Relaxed surfaces of PtMgV2O8 (C2/m)

Miller indices refer to the conventional cell with roughly a = 8.3 Å, b = 5.6 Å, c = 6.3 Å, beta = 88.8°. A slab's termination, or an adsorbate's site, needn't be the most stable one. Unless it was free, the lattice is the bulk crystal's, which may come from another functional.

A (001) slab with H2O added as an adsorbate (2 H, 8 Mg, 65 O, 8 Pt and 16 V atoms), relaxed in r2SCAN+U with the first 30 atoms held:
99
Lattice="-3.8373 9.3045 0 -10.0647 0 0 0 0 27.0662" pbc="T T F"
O -9.92 2.342 6.03
O -4.889 2.344 6.03
O -12.094 8.399 6.29
O -7.061 8.4 6.291
Mg -9.723 0.375 6.453
Mg -4.688 0.378 6.452
V -9.374 2.911 7.52
V -4.344 2.911 7.521
O -7.875 3.757 7.486
O -2.845 3.758 7.484
O -11.342 6.059 7.65
O -6.308 6.057 7.65
V -11.338 7.78 7.652
V -6.305 7.779 7.652
O -9.666 8.519 7.666
O -4.634 8.516 7.666
O -9.035 1.274 8.135
O -4 1.274 8.136
O -10.424 3.674 8.599
O -5.388 3.674 8.605
Pt -6.98 4.727 8.981
Pt -1.949 4.728 8.98
O -12.178 8.225 9.049
O -7.147 8.225 9.048
Pt -9.966 0.012 9.33
Pt -4.933 0.013 9.329
O -8.587 5.821 9.26
O -3.554 5.822 9.262
O -6.538 1.108 9.423
O -1.506 1.108 9.423
O -7.561 3.489 10.5
O -2.535 3.488 10.499
O -11.117 5.635 10.55
O -6.083 5.633 10.552
V -9.468 6.318 10.61
V -4.434 6.316 10.613
V -7.491 1.713 10.68
V -2.464 1.711 10.678
O -9.527 8.106 10.725
O -4.493 8.103 10.724
O -9.128 0.97 10.837
O -4.1 0.965 10.843
O -8.73 5.783 11.955
O -3.699 5.77 11.955
O -6.747 1.305 12.061
O -1.727 1.296 12.06
Mg -7.004 4.692 12.186
Mg -1.972 4.687 12.191
Mg -5.109 0.028 12.391
Mg -0.072 0.029 12.372
O -10.361 3.51 12.531
O -5.312 3.526 12.577
O -12.245 8.217 12.568
O -7.22 8.2 12.573
O -7.959 3.736 13.806
O -11.49 5.903 13.847
V -9.611 3.039 13.892
O -2.933 3.736 13.886
O -6.421 5.901 13.871
V -11.51 7.699 13.918
V -6.476 7.696 13.925
O -4.818 8.347 13.934
O -9.571 1.257 13.978
O -4.56 1.282 14.022
V -4.603 3.065 13.958
O -9.862 8.388 13.981
O -10.491 3.654 15.201
O -7.348 8.273 15.248
O -5.535 3.635 15.26
Pt -7.133 4.737 15.328
Pt -2.051 4.726 15.348
O -12.374 8.234 15.259
Pt -0.111 0.02 15.463
Pt -5.117 0.074 15.517
O -8.75 5.892 15.464
O -3.7 5.778 15.587
O -1.713 1.087 15.71
O -6.703 1.115 15.936
O -8.056 3.525 16.62
O -2.691 3.54 16.821
V -9.528 6.399 16.835
O -4.581 8.047 16.84
O -9.33 1.058 16.896
O -11.158 5.749 16.853
O -6.271 5.733 16.862
V -4.563 6.331 16.935
O -9.579 8.077 16.877
O -4.234 1.056 16.968
V -2.624 1.725 17.01
V -7.798 1.805 17.037
H -7.523 5.879 17.84
O -8.483 5.775 18.195
Mg -2.123 4.721 18.298
O -3.756 5.82 18.315
O -2.013 1.521 18.485
Mg -8.762 3.806 18.57
O -7.657 2.111 18.681
O -10.624 3.844 19.1
H -10.943 2.928 19.202

A (001) slab with H2O added as an adsorbate (2 H, 8 Mg, 65 O, 8 Pt and 16 V atoms), relaxed in r2SCAN+U with the first 30 atoms held:
99
Lattice="-3.8373 9.3045 0 -10.0647 0 0 0 0 27.0662" pbc="T T F"
O -9.92 2.342 6.03
O -4.889 2.344 6.03
O -12.094 8.399 6.29
O -7.061 8.4 6.291
Mg -9.723 0.375 6.453
Mg -4.688 0.378 6.452
V -9.374 2.911 7.52
V -4.344 2.911 7.521
O -7.875 3.757 7.486
O -2.845 3.758 7.484
O -11.342 6.059 7.65
O -6.308 6.057 7.65
V -11.338 7.78 7.652
V -6.305 7.779 7.652
O -9.666 8.519 7.666
O -4.634 8.516 7.666
O -9.035 1.274 8.135
O -4 1.274 8.136
O -10.424 3.674 8.599
O -5.388 3.674 8.605
Pt -6.98 4.727 8.981
Pt -1.949 4.728 8.98
O -12.178 8.225 9.049
O -7.147 8.225 9.048
Pt -9.966 0.012 9.33
Pt -4.933 0.013 9.329
O -8.587 5.821 9.26
O -3.554 5.822 9.262
O -6.538 1.108 9.423
O -1.506 1.108 9.423
O -7.559 3.488 10.497
O -2.538 3.484 10.495
O -6.08 5.647 10.539
O -11.118 5.628 10.556
V -9.472 6.318 10.609
V -4.429 6.324 10.612
V -7.49 1.711 10.681
V -2.466 1.706 10.679
O -9.532 8.106 10.723
O -4.483 8.109 10.734
O -9.127 0.969 10.838
O -4.1 0.958 10.848
O -8.723 5.792 11.949
O -3.702 5.773 11.957
O -6.757 1.287 12.063
O -1.722 1.296 12.059
Mg -6.976 4.705 12.149
Mg -1.988 4.673 12.193
Mg -5.128 0.007 12.404
Mg -0.055 0.054 12.394
O -10.377 3.487 12.537
O -5.298 3.489 12.513
O -12.245 8.226 12.614
O -7.217 8.222 12.579
O -7.965 3.782 13.721
O -6.381 5.933 13.837
V -4.595 3.013 13.896
V -9.611 3.059 13.9
O -2.938 3.704 13.868
O -11.531 5.89 13.859
V -6.464 7.72 13.924
O -4.579 1.232 14.025
O -9.537 1.278 14.038
V -11.527 7.684 13.965
O -9.871 8.346 14.021
O -4.814 8.406 13.962
O -5.531 3.603 15.173
O -10.516 3.672 15.192
Pt -7.127 4.725 15.242
O -12.401 8.222 15.304
O -7.342 8.25 15.263
Pt -2.085 4.716 15.353
Pt -0.109 0.04 15.516
O -8.724 5.849 15.515
Pt -5.12 0.018 15.554
O -3.734 5.761 15.64
O -1.703 1.125 15.756
O -6.727 1.04 15.97
O -8.061 3.467 16.428
O -4.692 8.04 16.816
O -2.716 3.54 16.856
O -6.269 5.521 16.924
O -11.248 5.742 16.856
V -9.538 6.319 16.919
V -4.638 6.332 16.944
O -9.301 1.02 17.021
O -4.225 1.045 16.973
V -2.639 1.733 17.04
V -7.778 1.817 17.037
O -9.514 8.03 16.967
Mg -7.398 4.343 18.116
Mg -2.269 4.857 18.256
O -8.864 5.625 18.303
O -3.895 5.889 18.376
O -2.026 1.534 18.54
O -7.28 2.375 18.556
H -1.535 2.772 19.312
O -11.46 3.737 19.621
H -10.548 3.831 19.904

A (001) slab with NH3 added as an adsorbate (3 H, 8 Mg, 1 N, 64 O, 8 Pt and 16 V atoms), relaxed in r2SCAN+U with the first 30 atoms held:
100
Lattice="-3.8373 9.3045 0 -10.0647 0 0 0 0 27.0662" pbc="T T F"
O -9.92 2.342 6.03
O -4.889 2.344 6.03
O -12.094 8.399 6.29
O -7.061 8.4 6.291
Mg -9.723 0.375 6.453
Mg -4.688 0.378 6.452
V -9.374 2.911 7.52
V -4.344 2.911 7.521
O -7.875 3.757 7.486
O -2.845 3.758 7.484
O -11.342 6.059 7.65
O -6.308 6.057 7.65
V -11.338 7.78 7.652
V -6.305 7.779 7.652
O -9.666 8.519 7.666
O -4.634 8.516 7.666
O -9.035 1.274 8.135
O -4 1.274 8.136
O -10.424 3.674 8.599
O -5.388 3.674 8.605
Pt -6.98 4.727 8.981
Pt -1.949 4.728 8.98
O -12.178 8.225 9.049
O -7.147 8.225 9.048
Pt -9.966 0.012 9.33
Pt -4.933 0.013 9.329
O -8.587 5.821 9.26
O -3.554 5.822 9.262
O -6.538 1.108 9.423
O -1.506 1.108 9.423
O -7.567 3.483 10.494
O -2.533 3.484 10.492
O -11.115 5.642 10.543
O -6.083 5.638 10.547
V -9.465 6.325 10.609
V -4.435 6.324 10.61
V -7.495 1.704 10.681
V -2.462 1.705 10.681
O -9.52 8.111 10.733
O -4.49 8.11 10.732
O -9.13 0.959 10.847
O -4.098 0.962 10.845
O -8.73 5.787 11.952
O -3.694 5.792 11.952
O -6.757 1.28 12.062
O -1.724 1.28 12.062
Mg -1.96 4.694 12.147
Mg -6.999 4.689 12.159
Mg -5.101 0.039 12.418
Mg -0.075 0.028 12.415
O -10.365 3.455 12.504
O -5.343 3.453 12.514
O -12.236 8.241 12.614
O -7.211 8.241 12.615
O -7.994 3.754 13.75
O -2.959 3.766 13.718
O -11.438 5.923 13.832
O -6.424 5.917 13.829
V -9.632 3.021 13.884
V -4.599 3.028 13.891
V -11.499 7.71 13.957
V -6.474 7.703 13.957
O -9.851 8.395 14.024
O -4.822 8.381 14.02
O -9.573 1.24 14.071
O -4.532 1.25 14.076
O -10.581 3.618 15.149
O -5.543 3.63 15.156
Pt -2.12 4.716 15.232
Pt -7.153 4.722 15.256
O -12.382 8.216 15.303
O -7.347 8.213 15.307
O -8.778 5.808 15.52
O -3.743 5.811 15.518
Pt -5.119 0.005 15.587
Pt -0.087 0.002 15.583
O -1.68 1.05 15.976
O -6.711 1.062 15.951
O -3.054 3.453 16.425
O -8.028 3.496 16.522
O -11.298 5.523 16.895
O -6.251 5.56 16.879
V -9.62 6.257 16.917
V -4.585 6.256 16.909
O -9.621 7.981 16.921
O -4.58 7.975 16.924
O -9.265 0.979 17.069
O -4.225 0.979 17.083
V -7.752 1.815 17.054
V -2.725 1.82 17.052
Mg -2.358 4.359 18.09
Mg -7.341 4.37 18.233
O -8.88 5.646 18.281
O -3.849 5.615 18.301
O -2.192 2.399 18.55
O -7.22 2.254 18.57
H -5.296 5.167 19.65
N -6.193 4.787 19.961
H -6.004 3.928 20.467
H -6.593 5.451 20.614

A (001) slab with NH3 added as an adsorbate (3 H, 8 Mg, 1 N, 64 O, 8 Pt and 16 V atoms), relaxed in r2SCAN+U with the first 30 atoms held:
100
Lattice="-3.8373 9.3045 0 -10.0647 0 0 0 0 27.0662" pbc="T T F"
O -9.92 2.342 6.03
O -4.889 2.344 6.03
O -12.094 8.399 6.29
O -7.061 8.4 6.291
Mg -9.723 0.375 6.453
Mg -4.688 0.378 6.452
V -9.374 2.911 7.52
V -4.344 2.911 7.521
O -7.875 3.757 7.486
O -2.845 3.758 7.484
O -11.342 6.059 7.65
O -6.308 6.057 7.65
V -11.338 7.78 7.652
V -6.305 7.779 7.652
O -9.666 8.519 7.666
O -4.634 8.516 7.666
O -9.035 1.274 8.135
O -4 1.274 8.136
O -10.424 3.674 8.599
O -5.388 3.674 8.605
Pt -6.98 4.727 8.981
Pt -1.949 4.728 8.98
O -12.178 8.225 9.049
O -7.147 8.225 9.048
Pt -9.966 0.012 9.33
Pt -4.933 0.013 9.329
O -8.587 5.821 9.26
O -3.554 5.822 9.262
O -6.538 1.108 9.423
O -1.506 1.108 9.423
O -7.571 3.483 10.497
O -2.527 3.489 10.496
O -11.113 5.647 10.538
O -6.086 5.628 10.557
V -9.462 6.324 10.611
V -4.439 6.318 10.61
V -7.499 1.705 10.679
V -2.458 1.711 10.68
O -9.516 8.109 10.733
O -4.5 8.106 10.725
O -9.133 0.958 10.848
O -4.095 0.969 10.839
O -8.736 5.773 11.956
O -3.69 5.792 11.951
O -6.755 1.293 12.06
O -1.725 1.288 12.063
Mg -1.943 4.704 12.148
Mg -7.022 4.674 12.194
Mg -0.098 0.007 12.406
Mg -5.087 0.053 12.395
O -10.33 3.487 12.516
O -5.348 3.485 12.538
O -12.249 8.226 12.581
O -7.213 8.227 12.614
O -2.935 3.78 13.718
O -11.417 5.934 13.837
V -9.628 3.012 13.9
V -4.582 3.058 13.902
O -7.973 3.705 13.87
O -6.5 5.889 13.856
V -11.497 7.722 13.927
O -9.614 1.231 14.031
O -4.506 1.277 14.04
V -6.494 7.683 13.965
O -4.837 8.343 14.022
O -9.846 8.406 13.965
O -10.567 3.607 15.174
O -5.486 3.674 15.192
Pt -2.1 4.725 15.238
O -12.374 8.249 15.266
O -7.365 8.218 15.305
Pt -7.119 4.716 15.354
Pt -5.14 0.039 15.518
O -3.7 5.848 15.518
Pt -0.087 0.017 15.56
O -8.768 5.762 15.653
O -6.732 1.124 15.756
O -1.695 1.038 15.972
O -3.033 3.463 16.424
O -9.726 8.043 16.82
O -7.746 3.546 16.861
O -11.313 5.529 16.919
O -6.218 5.746 16.857
V -9.681 6.337 16.947
V -4.509 6.314 16.923
O -9.262 1.038 16.986
O -4.266 1.019 17.023
V -7.668 1.73 17.05
V -2.744 1.817 17.037
O -4.479 8.024 16.974
Mg -2.36 4.341 18.105
Mg -7.333 4.865 18.247
O -3.837 5.607 18.312
O -8.958 5.892 18.393
O -7.06 1.524 18.531
O -2.243 2.379 18.555
H -6.217 2.981 19.487
H -5.224 4.305 19.641
N -6.184 3.98 19.739
H -6.43 4.05 20.718

A (001) slab with NH3 added as an adsorbate (3 H, 8 Mg, 1 N, 64 O, 8 Pt and 16 V atoms), relaxed in r2SCAN+U with the first 30 atoms held:
100
Lattice="-3.8373 9.3045 0 -10.0647 0 0 0 0 27.0662" pbc="T T F"
O -9.92 2.342 6.03
O -4.889 2.344 6.03
O -12.094 8.399 6.29
O -7.061 8.4 6.291
Mg -9.723 0.375 6.453
Mg -4.688 0.378 6.452
V -9.374 2.911 7.52
V -4.344 2.911 7.521
O -7.875 3.757 7.486
O -2.845 3.758 7.484
O -11.342 6.059 7.65
O -6.308 6.057 7.65
V -11.338 7.78 7.652
V -6.305 7.779 7.652
O -9.666 8.519 7.666
O -4.634 8.516 7.666
O -9.035 1.274 8.135
O -4 1.274 8.136
O -10.424 3.674 8.599
O -5.388 3.674 8.605
Pt -6.98 4.727 8.981
Pt -1.949 4.728 8.98
O -12.178 8.225 9.049
O -7.147 8.225 9.048
Pt -9.966 0.012 9.33
Pt -4.933 0.013 9.329
O -8.587 5.821 9.26
O -3.554 5.822 9.262
O -6.538 1.108 9.423
O -1.506 1.108 9.423
O -7.571 3.483 10.497
O -2.527 3.488 10.495
O -11.113 5.647 10.538
O -6.086 5.629 10.557
V -9.462 6.324 10.61
V -4.439 6.318 10.61
V -7.498 1.705 10.679
V -2.458 1.711 10.68
O -9.515 8.109 10.733
O -4.499 8.106 10.725
O -9.133 0.958 10.848
O -4.095 0.969 10.839
O -8.736 5.773 11.955
O -3.69 5.792 11.951
O -6.754 1.294 12.06
O -1.724 1.289 12.063
Mg -1.943 4.703 12.146
Mg -7.022 4.675 12.193
Mg -0.097 0.007 12.406
Mg -5.085 0.051 12.394
O -10.33 3.485 12.515
O -5.347 3.485 12.535
O -12.247 8.227 12.58
O -7.211 8.228 12.614
O -2.934 3.778 13.717
O -11.416 5.933 13.832
V -9.627 3.011 13.899
V -4.582 3.058 13.898
O -7.972 3.706 13.868
O -6.497 5.89 13.855
V -11.495 7.721 13.924
O -9.612 1.23 14.032
O -4.505 1.277 14.037
V -6.491 7.684 13.964
O -4.835 8.344 14.021
O -9.843 8.403 13.964
O -10.565 3.607 15.174
O -5.485 3.673 15.19
Pt -2.098 4.726 15.234
O -12.371 8.247 15.265
O -7.362 8.219 15.305
Pt -7.117 4.717 15.352
Pt -5.138 0.039 15.516
O -3.698 5.847 15.515
Pt -0.083 0.015 15.561
O -8.764 5.765 15.649
O -6.729 1.126 15.752
O -1.69 1.037 15.972
O -3.027 3.463 16.422
O -9.723 8.045 16.819
O -7.748 3.546 16.856
O -11.308 5.532 16.912
O -6.216 5.745 16.855
V -9.676 6.339 16.944
V -4.506 6.312 16.922
O -9.258 1.034 16.988
O -4.262 1.017 17.02
V -7.665 1.73 17.047
V -2.74 1.816 17.034
O -4.475 8.021 16.973
Mg -2.349 4.342 18.099
Mg -7.332 4.861 18.243
O -3.835 5.602 18.311
O -8.957 5.891 18.39
O -7.054 1.531 18.527
O -2.239 2.379 18.552
H -6.18 2.99 19.474
H -5.194 4.327 19.559
N -6.143 3.992 19.711
H -6.342 4.078 20.7

A (001) slab (8 Mg, 64 O, 8 Pt and 16 V atoms), relaxed in r2SCAN+U with the first 30 atoms held:
96
Lattice="-3.8373 9.3045 0 -10.0647 0 0 0 0 27.0662" pbc="T T F"
O -9.92 2.342 6.03
O -4.889 2.344 6.03
O -12.094 8.399 6.29
O -7.061 8.4 6.291
Mg -9.723 0.375 6.453
Mg -4.688 0.378 6.452
V -9.374 2.911 7.52
V -4.344 2.911 7.521
O -7.875 3.757 7.486
O -2.845 3.758 7.484
O -11.342 6.059 7.65
O -6.308 6.057 7.65
V -11.338 7.78 7.652
V -6.305 7.779 7.652
O -9.666 8.519 7.666
O -4.634 8.516 7.666
O -9.035 1.274 8.135
O -4 1.274 8.136
O -10.424 3.674 8.599
O -5.388 3.674 8.605
Pt -6.98 4.727 8.981
Pt -1.949 4.728 8.98
O -12.178 8.225 9.049
O -7.147 8.225 9.048
Pt -9.966 0.012 9.33
Pt -4.933 0.013 9.329
O -8.587 5.821 9.26
O -3.554 5.822 9.262
O -6.538 1.108 9.423
O -1.506 1.108 9.423
O -7.566 3.483 10.493
O -2.533 3.483 10.492
O -11.115 5.64 10.544
O -6.083 5.641 10.546
V -9.466 6.326 10.608
V -4.434 6.326 10.61
V -7.494 1.704 10.682
V -2.462 1.704 10.682
O -9.521 8.111 10.732
O -4.489 8.111 10.733
O -9.13 0.96 10.846
O -4.097 0.959 10.847
O -8.728 5.791 11.951
O -3.694 5.791 11.952
O -6.757 1.277 12.062
O -1.724 1.278 12.061
Mg -6.995 4.692 12.151
Mg -1.962 4.692 12.151
Mg -5.102 0.033 12.418
Mg -0.069 0.033 12.418
O -10.371 3.448 12.507
O -5.34 3.448 12.508
O -12.238 8.239 12.617
O -7.207 8.238 12.618
O -8 3.767 13.724
O -2.967 3.766 13.723
O -11.446 5.92 13.836
O -6.413 5.919 13.837
V -9.635 3.022 13.888
V -4.603 3.022 13.888
V -11.501 7.705 13.96
V -6.468 7.705 13.96
O -9.851 8.39 14.025
O -4.82 8.39 14.024
O -9.564 1.243 14.077
O -4.531 1.243 14.077
O -10.592 3.618 15.145
O -5.559 3.617 15.146
Pt -7.164 4.714 15.241
Pt -2.132 4.714 15.24
O -12.381 8.209 15.308
O -7.348 8.209 15.309
O -8.788 5.805 15.521
O -3.757 5.805 15.521
Pt -8.954 9.303 15.589
Pt -3.922 9.303 15.589
O -6.709 1.051 15.968
O -1.676 1.053 15.967
O -8.096 3.452 16.434
O -3.064 3.452 16.434
O -11.301 5.514 16.903
O -6.268 5.513 16.904
V -9.629 6.251 16.918
V -4.597 6.251 16.918
O -9.625 7.973 16.92
O -4.593 7.973 16.919
V -7.755 1.815 17.049
V -2.722 1.815 17.049
O -9.254 0.968 17.084
O -4.222 0.969 17.084
Mg -7.407 4.35 18.117
Mg -2.375 4.35 18.117
O -8.874 5.631 18.28
O -3.841 5.632 18.279
O -7.21 2.383 18.539
O -2.176 2.384 18.539
